Relaxed crystal structures

AuCrF3 (P4/nmm), relaxed in r2SCAN+U:
{"group": "P4/nmm", "origin": 2, "cell": {"a": 3.766, "c": 9.752}, "sites": [["Au", "2c", 0.25, 0.25, 0.0142], ["Cr", "2c", 0.25, 0.25, 0.6777], ["F", "2c", 0.25, 0.25, 0.4975], ["F", "4f", 0.75, 0.25, 0.2838]]}

AuCrF3 (P4/mmm), relaxed in r2SCAN+U:
{"group": "P4/mmm", "cell": {"a": 4.086, "c": 3.915}, "sites": [["Au", "1a", 0, 0, 0], ["Cr", "1d", 0.5, 0.5, 0.5], ["F", "1c", 0.5, 0.5, 0], ["F", "2e", 0, 0.5, 0.5]]}

AuCrF3 (C2/m), relaxed in r2SCAN+U:
{"group": "C2/m", "cell": {"a": 21.551, "b": 12.411, "c": 3.805, "beta": 90.05}, "sites": [["Au", "4i", 0.1008, 0, 0.7501], ["Au", "8j", 0.0436, 0.1196, 0.2503], ["Cr", "4i", 0.4315, 0, 0.0001], ["Cr", "8j", 0.2156, 0.3531, 0.9999], ["F", "4g", 0, 0.4009, 0], ["F", "4i", 0.258, 0, 0.9995], ["F", "4i", 0.4305, 0, 0.5001], ["F", "8j", 0.1297, 0.3892, 0.9999], ["F", "8j", 0.2006, 0.2002, 0.9995], ["F", "8j", 0.2152, 0.3547, 0.4999]]}

AuCrF3 (P1), relaxed in r2SCAN+U:
{"group": "P1", "cell": {"a": 4.945, "b": 4.954, "c": 46.232, "alpha": 89.68, "beta": 89.32, "gamma": 60.06}, "sites": [["Au", "1a", 0, 0, 0], ["Au", "1a", 0.0057, 0.6693, 0.0548], ["Au", "1a", 0.2442, 0.2817, 0.8416], ["Au", "1a", 0.2912, 0.983, 0.8936], ["Au", "1a", 0.325, 0.66, 0.9467], ["Au", "1a", 0.3348, 0.3307, 0.9999], ["Au", "1a", 0.3417, 0.0052, 0.055], ["Au", "1a", 0.5789, 0.6138, 0.8411], ["Au", "1a", 0.6253, 0.3167, 0.8933], ["Au", "1a", 0.6577, 0.9939, 0.9464], ["Au", "1a", 0.6688, 0.6654, 0], ["Au", "1a", 0.677, 0.3321, 0.055], ["Au", "1a", 0.9125, 0.9481, 0.8417], ["Au", "1a", 0.9589, 0.6483, 0.8936], ["Au", "1a", 0.9908, 0.3271, 0.9467], ["Cr", "1a", 0.2707, 0.6699, 0.6753], ["Cr", "1a", 0.2861, 0.6711, 0.5319], ["Cr", "1a", 0.3014, 0.6723, 0.3886], ["Cr", "1a", 0.3168, 0.6734, 0.2453], ["Cr", "1a", 0.3403, 0.6721, 0.1025], ["Cr", "1a", 0.5939, 0.0027, 0.7707], ["Cr", "1a", 0.6092, 0.0036, 0.6275], ["Cr", "1a", 0.6245, 0.0048, 0.4842], ["Cr", "1a", 0.6399, 0.006, 0.3407], ["Cr", "1a", 0.6552, 0.0072, 0.1976], ["Cr", "1a", 0.9322, 0.3362, 0.7231], ["Cr", "1a", 0.9476, 0.3373, 0.5796], ["Cr", "1a", 0.963, 0.3386, 0.4363], ["Cr", "1a", 0.9784, 0.3397, 0.293], ["Cr", "1a", 0.9944, 0.3399, 0.15], ["F", "1a", 0.0037, 0.0057, 0.4122], ["F", "1a", 0.0184, 0.0242, 0.1251], ["F", "1a", 0.0193, 0.6344, 0.2689], ["F", "1a", 0.227, 0.377, 0.6989], ["F", "1a", 0.2451, 0.0043, 0.5555], ["F", "1a", 0.2604, 0.3772, 0.4122], ["F", "1a", 0.264, 0.0397, 0.7465], ["F", "1a", 0.2757, 0.0068, 0.2689], ["F", "1a", 0.2787, 0.2954, 0.6033], ["F", "1a", 0.2924, 0.3194, 0.7949], ["F", "1a", 0.2939, 0.0466, 0.4599], ["F", "1a", 0.2935, 0.3623, 0.1251], ["F", "1a", 0.3095, 0.3007, 0.3166], ["F", "1a", 0.3144, 0.9617, 0.6511], ["F", "1a", 0.3242, 0.0446, 0.1735], ["F", "1a", 0.3268, 0.3384, 0.5077], ["F", "1a", 0.3455, 0.9639, 0.3644], ["F", "1a", 0.357, 0.3404, 0.2212], ["F", "1a", 0.5652, 0.3371, 0.6511], ["F", "1a", 0.5744, 0.7024, 0.7947], ["F", "1a", 0.5833, 0.7097, 0.5077], ["F", "1a", 0.5958, 0.3394, 0.3644], ["F", "1a", 0.6025, 0.6284, 0.6989], ["F", "1a", 0.6149, 0.7116, 0.2211], ["F", "1a", 0.6168, 0.3761, 0.5555], ["F", "1a", 0.6325, 0.2977, 0.7465], ["F", "1a", 0.6328, 0.6334, 0.4122], ["F", "1a", 0.6476, 0.3785, 0.2688], ["F", "1a", 0.6531, 0.6706, 0.6033], ["F", "1a", 0.6685, 0.2965, 0.46], ["F", "1a", 0.6707, 0.6401, 0.1253], ["F", "1a", 0.6809, 0.673, 0.3166], ["F", "1a", 0.6949, 0.3031, 0.1736], ["F", "1a", 0.8919, 0.6707, 0.7465], ["F", "1a", 0.9036, 0.0454, 0.6033], ["F", "1a", 0.9078, 0.9877, 0.7948], ["F", "1a", 0.9189, 0.672, 0.46], ["F", "1a", 0.9372, 0.0449, 0.3166], ["F", "1a", 0.9401, 0.7114, 0.6511], ["F", "1a", 0.9529, 0.6751, 0.1734], ["F", "1a", 0.956, 0.9658, 0.5078], ["F", "1a", 0.9708, 0.7141, 0.3644], ["F", "1a", 0.9752, 0.0038, 0.6989], ["F", "1a", 0.9863, 0.9689, 0.2212], ["F", "1a", 0.9886, 0.6321, 0.5555]]}

AuCrF3 (P4mm), relaxed in r2SCAN+U:
{"group": "P4mm", "cell": {"a": 3.842, "c": 79.75}, "sites": [["Cr", "1a", 0, 0, 0], ["Cr", "1a", 0, 0, 0.048], ["Cr", "1a", 0, 0, 0.0956], ["Cr", "1a", 0, 0, 0.1433], ["Cr", "1a", 0, 0, 0.1909], ["Cr", "1a", 0, 0, 0.2386], ["Cr", "1a", 0, 0, 0.2862], ["Cr", "1a", 0, 0, 0.3338], ["Cr", "1a", 0, 0, 0.3815], ["Cr", "1a", 0, 0, 0.4291], ["Cr", "1a", 0, 0, 0.4768], ["Cr", "1a", 0, 0, 0.5244], ["Cr", "1a", 0, 0, 0.572], ["Cr", "1a", 0, 0, 0.6197], ["Cr", "1a", 0, 0, 0.6673], ["Cr", "1a", 0, 0, 0.7151], ["F", "2c", 0.5, 0, -0.0002], ["F", "2c", 0.5, 0, 0.0479], ["F", "2c", 0.5, 0, 0.0956], ["F", "2c", 0.5, 0, 0.1432], ["F", "2c", 0.5, 0, 0.1909], ["F", "2c", 0.5, 0, 0.2385], ["F", "2c", 0.5, 0, 0.2861], ["F", "2c", 0.5, 0, 0.3338], ["F", "2c", 0.5, 0, 0.3814], ["F", "2c", 0.5, 0, 0.4291], ["F", "2c", 0.5, 0, 0.4767], ["F", "2c", 0.5, 0, 0.5243], ["F", "2c", 0.5, 0, 0.572], ["F", "2c", 0.5, 0, 0.6196], ["F", "2c", 0.5, 0, 0.6673], ["F", "2c", 0.5, 0, 0.7152], ["F", "1a", 0, 0, 0.0241], ["F", "1a", 0, 0, 0.0718], ["F", "1a", 0, 0, 0.1194], ["F", "1a", 0, 0, 0.1671], ["F", "1a", 0, 0, 0.2147], ["F", "1a", 0, 0, 0.2623], ["F", "1a", 0, 0, 0.31], ["F", "1a", 0, 0, 0.3576], ["F", "1a", 0, 0, 0.4053], ["F", "1a", 0, 0, 0.4529], ["F", "1a", 0, 0, 0.5005], ["F", "1a", 0, 0, 0.5482], ["F", "1a", 0, 0, 0.5958], ["F", "1a", 0, 0, 0.6434], ["F", "1a", 0, 0, 0.6911], ["F", "1a", 0, 0, 0.7387], ["Au", "2c", 0.5, 0, 0.7632], ["Au", "1a", 0, 0, 0.7914], ["Au", "1b", 0.5, 0.5, 0.7915], ["Au", "2c", 0.5, 0, 0.8203], ["Au", "1a", 0, 0, 0.8494], ["Au", "1b", 0.5, 0.5, 0.849], ["Au", "2c", 0.5, 0, 0.8781], ["Au", "1a", 0, 0, 0.907], ["Au", "1b", 0.5, 0.5, 0.9071], ["Au", "2c", 0.5, 0, 0.9359], ["Au", "1a", 0, 0, 0.9658], ["Au", "1b", 0.5, 0.5, 0.9645]]}

AuCrF3 (P1), relaxed in r2SCAN+U:
{"group": "P1", "cell": {"a": 5.248, "b": 4.887, "c": 41.47, "alpha": 89.21, "beta": 82.16, "gamma": 89.81}, "sites": [["Cr", "1a", 0, 0, 0], ["Cr", "1a", 0.5032, 0.5044, 0.0002], ["Cr", "1a", -0.0325, 0.0024, 0.0888], ["Cr", "1a", 0.4664, 0.5005, 0.0887], ["Cr", "1a", -0.0622, -0.0073, 0.1762], ["Cr", "1a", 0.4379, 0.4934, 0.1762], ["Cr", "1a", -0.0912, -0.016, 0.2635], ["Cr", "1a", 0.4088, 0.4834, 0.2635], ["Cr", "1a", -0.1202, -0.0261, 0.3508], ["Cr", "1a", 0.3798, 0.4745, 0.3508], ["Cr", "1a", -0.1492, -0.0349, 0.4382], ["Cr", "1a", 0.3508, 0.4644, 0.4382], ["Cr", "1a", -0.1781, -0.0453, 0.5255], ["Cr", "1a", 0.3219, 0.4559, 0.5255], ["Cr", "1a", -0.2055, -0.0535, 0.6127], ["Cr", "1a", 0.2947, 0.4449, 0.6127], ["F", "1a", 0.1805, 0.3253, 0.006], ["F", "1a", 0.675, 0.1765, 0.0104], ["F", "1a", 0.8313, 0.6704, 0.9929], ["F", "1a", 0.3272, 0.8279, 0.9884], ["F", "1a", -0.0075, 0.8841, 0.0447], ["F", "1a", 0.4728, 0.6252, 0.0448], ["F", "1a", 0.288, 0.185, 0.0772], ["F", "1a", 0.7881, 0.3202, 0.0766], ["F", "1a", 0.6467, 0.8181, 0.0993], ["F", "1a", 0.1456, 0.6826, 0.1002], ["F", "1a", -0.0493, 0.1277, 0.1323], ["F", "1a", 0.4549, 0.3674, 0.1323], ["F", "1a", 0.1174, 0.3091, 0.1872], ["F", "1a", 0.617, 0.1743, 0.1875], ["F", "1a", 0.7582, 0.6776, 0.1645], ["F", "1a", 0.2586, 0.8115, 0.1643], ["F", "1a", -0.0753, 0.8578, 0.2196], ["F", "1a", 0.4225, 0.6191, 0.2196], ["F", "1a", 0.2292, 0.1681, 0.2519], ["F", "1a", 0.7296, 0.3021, 0.2517], ["F", "1a", 0.5884, 0.7997, 0.2746], ["F", "1a", 0.0879, 0.6649, 0.2749], ["F", "1a", -0.1064, 0.1096, 0.3069], ["F", "1a", 0.3955, 0.3484, 0.3069], ["F", "1a", 0.0593, 0.2902, 0.362], ["F", "1a", 0.5589, 0.1554, 0.3622], ["F", "1a", 0.7002, 0.6587, 0.3392], ["F", "1a", 0.2006, 0.7927, 0.339], ["F", "1a", -0.1335, 0.8389, 0.3943], ["F", "1a", 0.3646, 0.6001, 0.3943], ["F", "1a", 0.1712, 0.1492, 0.4266], ["F", "1a", 0.6716, 0.2832, 0.4263], ["F", "1a", 0.5303, 0.7808, 0.4493], ["F", "1a", 0.0299, 0.646, 0.4495], ["F", "1a", -0.1644, 0.0909, 0.4816], ["F", "1a", 0.3375, 0.3292, 0.4816], ["F", "1a", 0.0017, 0.2709, 0.5366], ["F", "1a", 0.5012, 0.1368, 0.5369], ["F", "1a", 0.6422, 0.6399, 0.5138], ["F", "1a", 0.1426, 0.7737, 0.5136], ["F", "1a", -0.1913, 0.8176, 0.5689], ["F", "1a", 0.3069, 0.5837, 0.5688], ["F", "1a", 0.1144, 0.131, 0.6009], ["F", "1a", 0.6148, 0.2631, 0.6005], ["F", "1a", 0.9754, 0.6294, 0.6251], ["F", "1a", 0.4757, 0.7583, 0.6252], ["F", "1a", -0.2203, 0.0692, 0.6557], ["F", "1a", 0.2824, 0.3109, 0.6556], ["Au", "1a", 1.0682, -0.0418, 0.731], ["Au", "1a", 0.5944, -0.0394, 0.7046], ["Au", "1a", 0.2999, 0.4639, 0.7046], ["Au", "1a", 0.7718, 0.4597, 0.7304], ["Au", "1a", 1.2173, 0.4634, 0.7696], ["Au", "1a", 0.6875, 0.4593, 0.7999], ["Au", "1a", 0.0004, 0.9622, 0.8009], ["Au", "1a", 0.5332, 0.961, 0.7696], ["Au", "1a", 0.9367, 0.9487, 0.8686], ["Au", "1a", 0.4647, 0.9569, 0.8372], ["Au", "1a", 0.1555, 0.454, 0.8374], ["Au", "1a", 0.6322, 0.4551, 0.8672], ["Au", "1a", 0.9142, 0.0127, 0.9352], ["Au", "1a", 0.432, -0.015, 0.9078], ["Au", "1a", 0.1404, 0.5035, 0.9085], ["Au", "1a", 0.6137, 0.4793, 0.9342]]}

AuCrF3 (P-1), relaxed in r2SCAN+U:
{"group": "P-1", "cell": {"a": 5.227, "b": 4.871, "c": 40.973, "alpha": 91.69, "beta": 86.01, "gamma": 89.82}, "sites": [["Cr", "2i", 0.7604, 0.7612, 0.0438], ["Cr", "2i", 0.2604, 0.2612, 0.0438], ["Cr", "2i", 0.7811, 0.7837, 0.1314], ["Cr", "2i", 0.2811, 0.2835, 0.1314], ["Cr", "2i", 0.8023, 0.8059, 0.2189], ["Cr", "2i", 0.3018, 0.3066, 0.2189], ["Cr", "2i", 0.8251, 0.8346, 0.3064], ["Cr", "2i", 0.3243, 0.3337, 0.307], ["F", "2i", 0.7492, 0.8847, 0], ["F", "2i", 0.9435, 0.0838, 0.0556], ["F", "2i", 0.4432, 0.9444, 0.0558], ["F", "2i", 0.5772, 0.4387, 0.032], ["F", "2i", 0.0775, 0.578, 0.0318], ["F", "2i", 0.7716, 0.6377, 0.0876], ["F", "2i", 0.2699, 0.4071, 0.0876], ["F", "2i", 0.0979, 0.961, 0.1195], ["F", "2i", 0.5982, 0.1004, 0.1193], ["F", "2i", 0.4643, 0.6061, 0.1432], ["F", "2i", 0.9639, 0.4668, 0.1434], ["F", "2i", 0.7904, 0.9301, 0.1751], ["F", "2i", 0.2926, 0.1597, 0.1751], ["F", "2i", -0.0142, 0.1279, 0.2309], ["F", "2i", 0.4856, -0.0098, 0.2311], ["F", "2i", 0.6188, 0.4837, 0.2071], ["F", "2i", 0.119, 0.6226, 0.2067], ["F", "2i", 0.8164, 0.6822, 0.2626], ["F", "2i", 0.3077, 0.4544, 0.2626], ["F", "2i", 0.1458, 0.0075, 0.2961], ["F", "2i", 0.6412, 0.1514, 0.2943], ["F", "2i", 0.5065, 0.6579, 0.3185], ["F", "2i", 0.008, 0.5184, 0.3203], ["F", "2i", 0.8155, -0.0189, 0.3489], ["Au", "2i", 0.4318, 0.2127, 0.3708], ["Au", "2i", 0.9652, 0.2141, 0.4069], ["Au", "2i", 0.2157, 0.7082, 0.3893], ["Au", "2i", 0.4588, 0.2226, 0.4398], ["Au", "2i", 0.7008, 0.7158, 0.4201], ["Au", "2i", 0.9091, 0.2449, 0.4756], ["Au", "2i", 0.1726, 0.7378, 0.457], ["Au", "2i", 0.3678, 0.2522, 0.509]]}

AuCrF3 (Cm), relaxed in r2SCAN+U:
{"group": "Cm", "cell": {"a": 5.433, "b": 5.433, "c": 79.808, "beta": 91.46}, "sites": [["Au", "2a", 0, 0, 0], ["Au", "2a", 0.0236, 0, 0.0574], ["Au", "2a", 0.0502, 0, 0.1154], ["Au", "2a", 0.089, 0, 0.1732], ["Au", "2a", 0.4995, 0, 0.9987], ["Au", "2a", 0.5236, 0, 0.0576], ["Au", "2a", 0.5502, 0, 0.1151], ["Au", "2a", 0.5896, 0, 0.1729], ["Au", "4b", 0.2618, 0.25, 0.0286], ["Au", "4b", 0.2864, 0.25, 0.0864], ["Au", "4b", 0.3168, 0.2498, 0.1442], ["Au", "4b", 0.3657, 0.2514, 0.2012], ["Cr", "2a", 0.2216, 0, 0.2498], ["Cr", "2a", 0.2394, 0, 0.2975], ["Cr", "2a", 0.2572, 0, 0.3451], ["Cr", "2a", 0.2749, 0, 0.3928], ["Cr", "2a", 0.2926, 0, 0.4404], ["Cr", "2a", 0.3103, 0, 0.488], ["Cr", "2a", 0.3279, 0, 0.5356], ["Cr", "2a", 0.3456, 0, 0.5832], ["Cr", "2a", 0.3632, 0, 0.6308], ["Cr", "2a", 0.3808, 0, 0.6785], ["Cr", "2a", 0.3985, 0, 0.7261], ["Cr", "2a", 0.4161, 0, 0.7737], ["Cr", "2a", 0.4338, 0, 0.8213], ["Cr", "2a", 0.4515, 0, 0.8689], ["Cr", "2a", 0.4694, 0, 0.9166], ["Cr", "2a", 0.4875, 0, 0.9645], ["F", "2a", 0.2103, 0, 0.2262], ["F", "2a", 0.2304, 0, 0.2738], ["F", "2a", 0.2483, 0, 0.3214], ["F", "2a", 0.2661, 0, 0.369], ["F", "2a", 0.2838, 0, 0.4166], ["F", "2a", 0.3015, 0, 0.4642], ["F", "2a", 0.3191, 0, 0.5118], ["F", "2a", 0.3368, 0, 0.5595], ["F", "2a", 0.3544, 0, 0.6071], ["F", "2a", 0.372, 0, 0.6547], ["F", "2a", 0.3897, 0, 0.7023], ["F", "2a", 0.4073, 0, 0.7499], ["F", "2a", 0.4249, 0, 0.7976], ["F", "2a", 0.4426, 0, 0.8452], ["F", "2a", 0.4604, 0, 0.8928], ["F", "2a", 0.4785, 0, 0.9404], ["F", "4b", 0.0072, 0.25, 0.3452], ["F", "4b", 0.0249, 0.25, 0.3928], ["F", "4b", 0.0426, 0.25, 0.4404], ["F", "4b", 0.0603, 0.25, 0.488], ["F", "4b", 0.078, 0.25, 0.5357], ["F", "4b", 0.0956, 0.25, 0.5833], ["F", "4b", 0.1132, 0.25, 0.6309], ["F", "4b", 0.1309, 0.25, 0.6785], ["F", "4b", 0.1485, 0.25, 0.7261], ["F", "4b", 0.1661, 0.25, 0.7738], ["F", "4b", 0.1838, 0.25, 0.8214], ["F", "4b", 0.2015, 0.25, 0.869], ["F", "4b", 0.2195, 0.25, 0.9167], ["F", "4b", 0.2376, 0.25, 0.9647], ["F", "4b", 0.4714, 0.25, 0.2496], ["F", "4b", 0.4894, 0.25, 0.2976]]}

AuCrF3 (Pmmn), relaxed in r2SCAN+U:
{"group": "Pmmn", "origin": 2, "cell": {"a": 2.963, "b": 3.804, "c": 48.356}, "sites": [["Au", "2a", 0.25, 0.25, 0.0163], ["Au", "2a", 0.25, 0.25, 0.0811], ["Au", "2a", 0.25, 0.25, 0.8894], ["Au", "2a", 0.25, 0.25, 0.9521], ["Cr", "2a", 0.25, 0.25, 0.1911], ["Cr", "2a", 0.25, 0.25, 0.3676], ["Cr", "2a", 0.25, 0.25, 0.5441], ["Cr", "2a", 0.25, 0.25, 0.7207], ["F", "2b", 0.25, 0.75, 0.1908], ["F", "2b", 0.25, 0.75, 0.2539], ["F", "2b", 0.25, 0.75, 0.3047], ["F", "2b", 0.25, 0.75, 0.3676], ["F", "2b", 0.25, 0.75, 0.4305], ["F", "2b", 0.25, 0.75, 0.4813], ["F", "2b", 0.25, 0.75, 0.5441], ["F", "2b", 0.25, 0.75, 0.607], ["F", "2b", 0.25, 0.75, 0.6578], ["F", "2b", 0.25, 0.75, 0.7207], ["F", "2b", 0.25, 0.75, 0.7835], ["F", "2b", 0.25, 0.75, 0.8344]]}
